Relaxed structures: I4/mcm Ta2Ni(211) on Fm-3m CoSi2(111)

2 cells of Ta2Ni(211) on 6 of CoSi2(111), with [01-1] along [10-1]; the film is strained by −0.4% and −4.2% in the plane and +2.1% along its normal. The learned potential PET-MAD placed the film on the substrate, for up to three pairs of terminations. DFT then relaxed up to 6 Å on each side of the interface, with the rest of the substrate held and the rest of the film rigid, and the same atoms of each slab alone.

The interface (24 Co, 20 Ni, 48 Si and 40 Ta atoms), relaxed in r2SCAN+rVV10:
132
Lattice="-7.5065 0 0 1.8766 -9.7513 0 0 0 38.4" pbc="T T F"
Si -5.635 -7.583 7.421
Si -1.882 -7.583 7.421
Si -3.759 -4.333 7.421
Si -0.005 -4.333 7.421
Si -5.635 -1.083 7.421
Si -1.882 -1.083 7.421
Co -3.757 -6.503 8.039
Co -0.004 -6.503 8.039
Co -5.634 -3.252 8.039
Co -1.881 -3.252 8.039
Co -3.757 -0.002 8.039
Co -0.004 -0.002 8.039
Si -3.757 -8.668 8.815
Si -0.004 -8.668 8.815
Si -5.634 -5.418 8.815
Si -1.881 -5.418 8.815
Si -3.757 -2.167 8.815
Si -0.004 -2.167 8.815
Si -1.879 -9.75 10.339
Si 1.874 -9.75 10.339
Si -3.756 -6.499 10.339
Si -0.003 -6.499 10.339
Si -5.633 -3.249 10.339
Si -1.879 -3.249 10.339
Co -3.76 -8.668 11.112
Co -0.007 -8.668 11.112
Co -5.637 -5.417 11.112
Co -1.883 -5.417 11.112
Co -3.76 -2.167 11.112
Co -0.007 -2.167 11.112
Si -5.633 -7.583 11.879
Si -1.88 -7.583 11.879
Si -3.757 -4.333 11.879
Si -0.004 -4.333 11.879
Si -5.633 -1.083 11.879
Si -1.88 -1.083 11.879
Si -3.739 -8.651 13.416
Si 0.002 -8.63 13.413
Si -5.651 -5.387 13.398
Si -1.908 -5.402 13.399
Si -3.75 -2.147 13.408
Si 0.011 -2.134 13.401
Co -0.04 -4.306 14.135
Co -1.868 -7.553 14.229
Co -5.617 -7.542 14.183
Co -3.785 -4.325 14.192
Co -5.608 -1.076 14.219
Co -1.858 -1.048 14.164
Si -5.613 -9.706 14.924
Si -5.671 -3.267 14.94
Si -1.915 -3.214 14.884
Si -1.846 -9.737 14.957
Si -3.749 -6.479 14.978
Si 0.027 -6.439 14.958
Si -5.569 -7.487 16.433
Si -0.122 -4.239 16.358
Si -5.686 -1.143 16.445
Si -1.776 -1.064 16.411
Si -1.82 -7.539 16.45
Si -3.869 -4.376 16.46
Co -1.969 -3.199 17.199
Co -5.558 -9.692 17.279
Co -1.668 -9.718 17.325
Co -5.803 -3.422 17.34
Co -3.754 -6.538 17.441
Co 0.08 -6.288 17.357
Si -3.954 -2.177 17.737
Si -3.595 -8.816 17.809
Si 0.174 -8.457 17.767
Si -1.965 -5.331 17.762
Si -0.075 -2.118 18.103
Si -5.425 -5.538 18.676
Ta -1.763 -7.506 19.249
Ta -0.246 -4.599 19.48
Ta -2.413 -2.525 19.645
Ta -5.332 -3.083 19.842
Ta -1.019 -0.045 19.782
Ta -4.616 -7.897 19.87
Ni 0.571 -7.048 19.949
Ta -4.217 -0.421 20.057
Ta -3.138 -5.23 20.161
Ni -0.077 -2.232 20.447
Ni -0.762 -8.587 21.413
Ta -5.448 -5.52 21.568
Ni -1.602 -3.722 21.612
Ta -6.33 -0.581 21.84
Ta -3.08 -7.669 22.096
Ta -0.737 -6.079 22.062
Ta -3.977 -2.816 22.162
Ta -1.705 -1.167 22.282
Ta 1.498 -8.163 22.464
Ta -6.843 -3.38 22.597
Ni -3.091 -5.18 22.749
Ni -4.019 -0.268 22.745
Ni -4.543 -6.61 23.956
Ni -5.449 -1.726 24.008
Ta -0.735 -8.438 24.178
Ta -1.668 -3.576 24.218
Ta 0.654 -5.761 24.501
Ta -3.609 -8.94 24.641
Ta -4.556 -4.118 24.645
Ta -0.262 -0.852 24.567
Ta -2.217 -6.267 24.99
Ta -3.155 -1.391 24.99
Ni -5.928 -8.089 25.209
Ni -6.866 -3.213 25.209
Ni 0.149 -9.557 26.409
Ni -0.789 -4.681 26.409
Ta -4.51 -6.502 26.658
Ta -5.448 -1.626 26.658
Ta -2.173 -8.676 26.973
Ta -3.111 -3.801 26.973
Ta 0.138 -7.028 27.072
Ta -0.8 -2.153 27.072
Ta -5.046 -9.196 27.421
Ta -5.984 -4.32 27.421
Ni -2.209 -6.173 27.613
Ni -3.147 -1.298 27.613
Ni -3.647 -7.583 28.948
Ni -4.585 -2.708 28.948
Ta 0.17 -9.448 29.007
Ta -0.769 -4.572 29.007
Ta -5.989 -6.793 29.402
Ta -3.677 -5.072 29.382
Ta -6.927 -1.918 29.402
Ta -4.616 -0.196 29.382
Ta -1.319 -7.298 29.671
Ta -2.258 -2.422 29.671
Ni -5.039 -9.137 30.098
Ni -5.977 -4.261 30.098
Ni -0.021 -5.755 31.068
Ni -0.959 -0.879 31.068

The strained slab of I4/mcm Ta2Ni(211) alone (20 Ni and 40 Ta atoms), relaxed in r2SCAN+rVV10:
60
Lattice="-7.5065 0 0 1.8766 -9.7513 0 0 0 25.6" pbc="T T F"
Ta -1.757 -7.528 6.974
Ta -2.696 -2.653 6.974
Ta 0.702 -9.736 7.27
Ta -4.589 -7.9 7.329
Ta -0.236 -4.86 7.27
Ta -5.527 -3.025 7.33
Ta -3.151 -5.352 7.622
Ta -4.089 -0.476 7.622
Ni 0.617 -7.172 7.697
Ni -0.321 -2.296 7.697
Ni -0.766 -8.619 9.022
Ni -1.704 -3.743 9.022
Ta -5.443 -5.571 9.139
Ta -6.381 -0.695 9.14
Ta -3.122 -7.739 9.586
Ta -4.061 -2.864 9.585
Ta -0.799 -6.098 9.7
Ta -1.738 -1.222 9.7
Ta 1.521 -8.276 10.011
Ta 0.582 -3.401 10.011
Ni -3.135 -5.214 10.233
Ni -4.073 -0.338 10.233
Ni -4.556 -6.664 11.456
Ni -5.494 -1.788 11.456
Ta -0.759 -8.508 11.687
Ta -1.697 -3.632 11.687
Ta 0.658 -5.794 12.022
Ta -0.281 -0.919 12.022
Ta -3.643 -9.022 12.123
Ta -4.581 -4.147 12.123
Ta -2.249 -6.319 12.474
Ta -3.187 -1.444 12.474
Ni 1.547 -8.141 12.693
Ni 0.608 -3.266 12.693
Ni 0.117 -9.609 13.892
Ni -0.822 -4.734 13.892
Ta -4.542 -6.554 14.142
Ta -5.48 -1.679 14.142
Ta -2.205 -8.729 14.457
Ta -3.143 -3.853 14.457
Ta 0.106 -7.081 14.556
Ta -0.832 -2.205 14.556
Ta -5.078 -9.249 14.905
Ta -6.016 -4.373 14.905
Ni -2.241 -6.226 15.097
Ni -3.179 -1.35 15.097
Ni -3.679 -7.636 16.432
Ni -4.617 -2.76 16.432
Ta 0.137 -9.5 16.49
Ta -0.801 -4.625 16.49
Ta -6.021 -6.846 16.886
Ta -3.71 -5.125 16.866
Ta -6.959 -1.97 16.886
Ta -4.648 -0.249 16.866
Ta -1.352 -7.35 17.155
Ta -2.29 -2.475 17.155
Ni -5.071 -9.189 17.582
Ni -6.009 -4.314 17.582
Ni -0.053 -5.807 18.552
Ni -0.991 -0.932 18.552

The interface (24 Co, 20 Ni, 48 Si and 40 Ta atoms), relaxed in r2SCAN+rVV10:
132
Lattice="-7.5065 0 0 1.8766 -9.7513 0 0 0 35.84" pbc="T T F"
Si -5.635 -7.583 6.523
Si -1.882 -7.583 6.523
Si -3.759 -4.333 6.523
Si -0.005 -4.333 6.523
Si -5.635 -1.083 6.523
Si -1.882 -1.083 6.523
Co -3.757 -6.503 7.14
Co -0.004 -6.503 7.14
Co -5.634 -3.252 7.14
Co -1.881 -3.252 7.14
Co -3.757 -0.002 7.14
Co -0.004 -0.002 7.14
Si -3.757 -8.668 7.917
Si -0.004 -8.668 7.917
Si -5.634 -5.418 7.917
Si -1.881 -5.418 7.917
Si -3.757 -2.167 7.917
Si -0.004 -2.167 7.917
Si -1.879 -9.75 9.441
Si 1.874 -9.75 9.441
Si -3.756 -6.499 9.441
Si -0.003 -6.499 9.441
Si -5.633 -3.249 9.441
Si -1.879 -3.249 9.441
Co -3.76 -8.668 10.213
Co -0.007 -8.668 10.213
Co -5.637 -5.417 10.213
Co -1.883 -5.417 10.213
Co -3.76 -2.167 10.213
Co -0.007 -2.167 10.213
Si -5.633 -7.583 10.98
Si -1.88 -7.583 10.98
Si -3.757 -4.333 10.98
Si -0.004 -4.333 10.98
Si -5.633 -1.083 10.98
Si -1.88 -1.083 10.98
Si -3.759 -8.627 12.513
Si 0.005 -8.598 12.509
Si -5.643 -5.394 12.505
Si -1.899 -5.41 12.504
Si -3.723 -2.11 12.506
Si 0.003 -2.143 12.511
Co -1.884 -7.555 13.301
Co -5.628 -7.544 13.341
Co -3.757 -4.291 13.25
Co -0.04 -4.34 13.293
Co -5.607 -1.055 13.264
Co -1.825 -0.995 13.284
Si -5.653 -3.226 13.965
Si -1.899 -3.189 13.996
Si -5.544 -9.7 14.114
Si -1.868 -9.72 14.07
Si -0.004 -6.493 14.115
Si -3.747 -6.445 14.071
Si -1.88 -7.558 15.537
Si -0.066 -4.311 15.53
Si -3.837 -4.236 15.489
Si -5.533 -1.1 15.524
Si -1.821 -0.999 15.493
Si -5.609 -7.5 15.601
Co -5.767 -3.264 16.248
Co -1.966 -3.061 16.315
Co -3.788 -6.361 16.431
Co -1.843 -9.741 16.467
Co -5.272 -9.627 16.524
Co -0.048 -6.581 16.549
Si -1.925 -5.178 16.782
Si 0.191 -8.867 16.988
Si -0.091 -2.052 17.001
Si -5.758 -5.363 17.131
Si -3.99 -2.411 17.22
Si -3.196 -8.229 17.435
Ni -2.461 -1.239 18.225
Ta -5.495 -7.799 18.482
Ni -1.743 -6.257 18.559
Ta -6.179 -3.148 18.837
Ta -1.547 -3.537 18.958
Ta -4.955 -0.473 18.992
Ta -3.987 -5.306 19.067
Ta -0.869 -8.535 19.233
Ta -0.251 -0.852 19.434
Ta 0.523 -5.745 19.506
Ni -3.872 -2.791 19.612
Ni -3.187 -7.663 19.697
Ni -4.556 -9.069 20.865
Ni -5.404 -4.224 20.946
Ta -2.551 -1.143 21.028
Ta -1.716 -6.052 21.167
Ta -0.275 -3.316 21.425
Ta 0.659 -8.209 21.472
Ta -5.456 -1.681 21.545
Ta -4.546 -6.572 21.568
Ta -2.224 -8.755 21.886
Ta -3.125 -3.839 21.906
Ni 0.629 -5.676 22.117
Ni -0.286 -0.817 22.112
Ni -1.718 -2.257 23.336
Ni -0.782 -7.139 23.357
Ta -4.501 -8.979 23.555
Ta -5.431 -4.096 23.573
Ta -3.095 -6.265 23.906
Ta -4.033 -1.39 23.906
Ta 0.127 -9.486 24.016
Ta -0.811 -4.611 24.016
Ta -5.983 -6.793 24.351
Ta -6.921 -1.917 24.351
Ni -2.183 -8.622 24.555
Ni -3.122 -3.746 24.555
Ni -4.551 -5.209 25.767
Ni -5.49 -0.334 25.767
Ta -0.772 -7.024 26.013
Ta -1.711 -2.149 26.013
Ta 1.567 -9.204 26.342
Ta 0.629 -4.329 26.342
Ta -3.631 -7.56 26.419
Ta -4.57 -2.685 26.419
Ta -1.304 -9.711 26.795
Ta -2.243 -4.836 26.795
Ni -5.976 -6.71 26.96
Ni -6.914 -1.834 26.96
Ni 0.109 -8.099 28.319
Ta -4.53 -5.143 28.34
Ni -0.829 -3.223 28.319
Ta -5.469 -0.267 28.34
Ta -2.24 -7.293 28.677
Ta 0.081 -5.582 28.738
Ta -3.178 -2.418 28.677
Ta -0.857 -0.707 28.738
Ta -5.041 -7.829 29.031
Ta -5.98 -2.954 29.031
Ni -1.351 -9.694 29.431
Ni -2.289 -4.818 29.431

The strained slab of I4/mcm Ta2Ni(211) alone (20 Ni and 40 Ta atoms), relaxed in r2SCAN+rVV10:
60
Lattice="-7.5065 0 0 1.8766 -9.7513 0 0 0 24" pbc="T T F"
Ni -1.644 -6.179 6.518
Ni -2.582 -1.303 6.518
Ta -5.463 -8.063 6.898
Ta -6.401 -3.188 6.898
Ta -3.985 -5.394 7.141
Ta -4.924 -0.519 7.141
Ta -0.728 -8.562 7.154
Ta -1.666 -3.686 7.154
Ta 0.641 -5.857 7.538
Ta -0.298 -0.981 7.538
Ni -3.08 -7.752 7.565
Ni -4.018 -2.876 7.565
Ni -4.493 -9.159 8.961
Ni -5.431 -4.284 8.961
Ta -1.668 -6.139 9.115
Ta -2.606 -1.264 9.115
Ta 0.65 -8.3 9.509
Ta -0.288 -3.425 9.509
Ta -4.525 -6.652 9.607
Ta -5.463 -1.776 9.607
Ta -2.204 -8.823 9.916
Ta -3.142 -3.948 9.916
Ni 0.643 -5.774 10.163
Ni -0.296 -0.898 10.163
Ni -0.777 -7.227 11.384
Ni -1.716 -2.351 11.384
Ta -4.485 -9.079 11.609
Ta -5.423 -4.203 11.609
Ta -3.087 -6.362 11.946
Ta -4.025 -1.486 11.946
Ta 0.135 -9.582 12.055
Ta -0.804 -4.707 12.055
Ta -5.975 -6.889 12.39
Ta -6.913 -2.013 12.39
Ni -2.175 -8.718 12.594
Ni -3.114 -3.843 12.594
Ni -4.543 -5.306 13.807
Ni -5.482 -0.43 13.807
Ta -0.764 -7.121 14.052
Ta -1.703 -2.245 14.052
Ta 1.575 -9.301 14.381
Ta 0.637 -4.425 14.381
Ta -3.623 -7.657 14.458
Ta -4.562 -2.781 14.458
Ta -2.235 -4.932 14.835
Ta -3.173 -0.057 14.835
Ni -5.968 -6.806 14.999
Ni -6.906 -1.931 14.999
Ni 0.117 -8.195 16.359
Ta -4.523 -5.239 16.38
Ni -0.821 -3.319 16.359
Ta -5.461 -0.364 16.38
Ta -2.232 -7.39 16.716
Ta -3.17 -2.514 16.716
Ta 0.089 -5.679 16.777
Ta -0.849 -0.803 16.777
Ta -5.034 -7.926 17.071
Ta -5.972 -3.05 17.071
Ni -2.281 -4.914 17.471
Ni -3.219 -0.039 17.471

The interface (24 Co, 20 Ni, 48 Si and 40 Ta atoms), relaxed in r2SCAN+rVV10:
132
Lattice="-7.5065 0 0 1.8766 -9.7513 0 0 0 35.84" pbc="T T F"
Si -5.635 -7.583 6.559
Si -1.882 -7.583 6.559
Si -3.759 -4.333 6.559
Si -0.005 -4.333 6.559
Si -5.635 -1.083 6.559
Si -1.882 -1.083 6.559
Co -3.757 -6.503 7.176
Co -0.004 -6.503 7.176
Co -5.634 -3.252 7.176
Co -1.881 -3.252 7.176
Co -3.757 -0.002 7.176
Co -0.004 -0.002 7.176
Si -3.757 -8.668 7.953
Si -0.004 -8.668 7.953
Si -5.634 -5.418 7.953
Si -1.881 -5.418 7.953
Si -3.757 -2.167 7.953
Si -0.004 -2.167 7.953
Si -1.879 -9.75 9.477
Si 1.874 -9.75 9.477
Si -3.756 -6.499 9.477
Si -0.003 -6.499 9.477
Si -5.633 -3.249 9.477
Si -1.879 -3.249 9.477
Co -3.76 -8.668 10.25
Co -0.007 -8.668 10.25
Co -5.637 -5.417 10.25
Co -1.883 -5.417 10.25
Co -3.76 -2.167 10.25
Co -0.007 -2.167 10.25
Si -5.633 -7.583 11.017
Si -1.88 -7.583 11.017
Si -3.757 -4.333 11.017
Si -0.004 -4.333 11.017
Si -5.633 -1.083 11.017
Si -1.88 -1.083 11.017
Si -3.747 -8.625 12.537
Si -5.634 -5.41 12.547
Si -1.898 -5.399 12.535
Si 0.002 -2.167 12.532
Si -3.718 -2.133 12.54
Si 0.004 -8.632 12.556
Co -0.037 -4.351 13.328
Co -3.747 -4.309 13.315
Co -1.826 -1.061 13.349
Co -5.616 -1.043 13.26
Co -5.6 -7.564 13.359
Co -1.901 -7.533 13.351
Si -5.65 -3.229 13.974
Si -5.592 -9.712 14.131
Si -1.838 -9.717 14.057
Si 0.011 -6.526 14.118
Si -1.88 -3.228 14.127
Si -3.759 -6.457 14.179
Si -5.574 -1.028 15.431
Si -3.764 -4.298 15.515
Si -5.554 -7.581 15.626
Si -1.926 -7.56 15.62
Si -0.099 -4.409 15.579
Si -1.809 -1.029 15.595
Co -5.821 -3.228 16.18
Co -1.8 -9.689 16.358
Co 0.038 -6.686 16.469
Co -5.479 -9.697 16.578
Co -1.909 -3.338 16.553
Co -3.83 -6.348 16.668
Si -0.046 -2.139 17.009
Si -1.744 -5.584 17.129
Si -5.868 -5.353 17.109
Si -3.566 -8.56 17.312
Si 0.076 -8.815 17.374
Si -3.179 -1.825 17.536
Ni -5.328 -1.26 17.598
Ni -4.22 -3.852 17.677
Ni -5.576 -7.594 18.221
Ni -6.39 -2.966 18.763
Ta -1.804 -9.469 19.128
Ta -0.354 -6.69 19.208
Ta -2.478 -4.479 19.276
Ta -1.247 -1.929 19.395
Ta -6.565 -0.145 19.437
Ta -5.4 -5.169 19.612
Ta -3.239 -7.216 19.69
Ni 0.548 -9.028 19.837
Ta -4.208 -2.364 19.923
Ni -0.229 -4.271 20.113
Ta -5.452 -7.53 21.347
Ni -1.716 -5.715 21.292
Ni -2.697 -0.773 21.257
Ta -6.449 -2.61 21.503
Ta -3.188 -9.653 21.792
Ta -0.843 -8.024 21.844
Ta -4.062 -4.802 21.87
Ta -1.777 -3.139 21.941
Ta -0.407 -0.411 22.205
Ta 0.568 -5.365 22.278
Ni -3.172 -7.162 22.445
Ni -4.114 -2.249 22.485
Ni -4.59 -8.6 23.706
Ni -5.528 -3.724 23.706
Ta -1.735 -5.552 23.93
Ta -2.673 -0.676 23.93
Ta 0.598 -7.73 24.261
Ta -0.34 -2.854 24.261
Ta -4.625 -6.075 24.37
Ta -5.564 -1.199 24.37
Ta -2.293 -8.265 24.674
Ta -3.232 -3.389 24.674
Ni 0.573 -5.216 24.916
Ni -0.365 -0.341 24.916
Ni -0.86 -6.676 26.125
Ni -1.798 -1.801 26.125
Ta -4.585 -8.485 26.348
Ta -5.524 -3.609 26.348
Ta -3.185 -5.795 26.689
Ta -4.123 -0.919 26.689
Ta 0.058 -9.03 26.766
Ta -0.88 -4.155 26.766
Ta -6.069 -6.323 27.192
Ta -7.008 -1.447 27.192
Ni -2.279 -8.157 27.3
Ni -3.217 -3.282 27.3
Ni -3.712 -9.563 28.636
Ni -4.65 -4.688 28.636
Ta -0.825 -6.602 28.716
Ta -1.763 -1.726 28.716
Ta 1.467 -8.806 28.995
Ta 0.529 -3.93 28.995
Ta -3.791 -7.022 29.059
Ta -4.729 -2.146 29.059
Ta -1.346 -9.279 29.358
Ta -2.285 -4.404 29.358

The strained slab of I4/mcm Ta2Ni(211) alone (20 Ni and 40 Ta atoms), relaxed in r2SCAN+rVV10:
60
Lattice="-7.5065 0 0 1.8766 -9.7513 0 0 0 25.6" pbc="T T F"
Ni -4.455 -3.664 6.945
Ni -4.883 -1.256 6.978
Ni -5.489 -7.598 8.036
Ni -6.45 -2.759 7.989
Ta -1.739 -9.434 8.44
Ta -2.674 -4.596 8.418
Ta -0.339 -6.809 8.672
Ta -5.508 -5.135 8.684
Ta -1.224 -1.939 8.681
Ta -6.44 -0.231 8.675
Ni 0.604 -9.169 9.111
Ta -3.217 -7.244 9.082
Ni -0.327 -4.291 9.137
Ta -4.139 -2.387 9.07
Ni -1.755 -5.698 10.518
Ni -2.696 -0.827 10.504
Ta -5.515 -7.563 10.667
Ta -6.442 -2.673 10.689
Ta -3.181 -9.711 11.042
Ta -4.123 -4.837 11.047
Ta -0.863 -8.062 11.14
Ta -1.794 -3.193 11.142
Ta 0.539 -5.363 11.46
Ta -0.406 -0.484 11.46
Ni -3.204 -7.182 11.7
Ni -4.134 -2.302 11.705
Ni -4.609 -8.641 12.935
Ni -5.547 -3.766 12.935
Ta -1.754 -5.593 13.158
Ta -2.692 -0.718 13.158
Ta 0.579 -7.771 13.49
Ta -0.359 -2.896 13.49
Ta -4.644 -6.116 13.599
Ta -5.582 -1.241 13.599
Ta -2.312 -8.306 13.903
Ta -3.25 -3.431 13.903
Ni 0.555 -5.258 14.144
Ni -0.384 -0.382 14.144
Ni -0.879 -6.718 15.354
Ni -1.817 -1.842 15.354
Ta -4.604 -8.526 15.576
Ta -5.542 -3.651 15.576
Ta -3.203 -5.837 15.918
Ta -4.142 -0.961 15.918
Ta 0.039 -9.072 15.994
Ta -0.899 -4.196 15.994
Ta -6.088 -6.364 16.421
Ta -7.026 -1.488 16.421
Ni -2.298 -8.198 16.529
Ni -3.236 -3.323 16.529
Ni -3.73 -9.605 17.865
Ta -0.844 -6.643 17.945
Ni -4.669 -4.729 17.865
Ta -1.782 -1.768 17.945
Ta 1.448 -8.847 18.224
Ta 0.51 -3.971 18.224
Ta -3.809 -7.063 18.288
Ta -4.748 -2.188 18.288
Ta -1.365 -9.321 18.587
Ta -2.303 -4.445 18.587
